Relaxed surfaces of KMgBi (P4/nmm)

Miller indices refer to the conventional cell with roughly a = 4.9 Å, c = 8.5 Å. A slab's termination, or an adsorbate's site, needn't be the most stable one. Unless it was free, the lattice is the bulk crystal's, which may come from another functional.

A (001) slab (4 Bi, 4 K and 4 Mg atoms), relaxed in r2SCAN:
12
Lattice="4.8982 0 0 0 4.8982 0 0 0 29.8525" pbc="T T F"
K 3.674 3.674 7.844
Bi 1.225 1.225 8.995
Mg 3.674 1.225 10.73
Mg 1.225 3.674 10.73
Bi 3.674 3.674 12.448
K 1.225 1.225 13.657
K 3.674 3.674 16.196
Bi 1.225 1.225 17.404
Mg 3.674 1.225 19.123
Mg 1.225 3.674 19.123
Bi 3.674 3.674 20.858
K 1.225 1.225 22.008
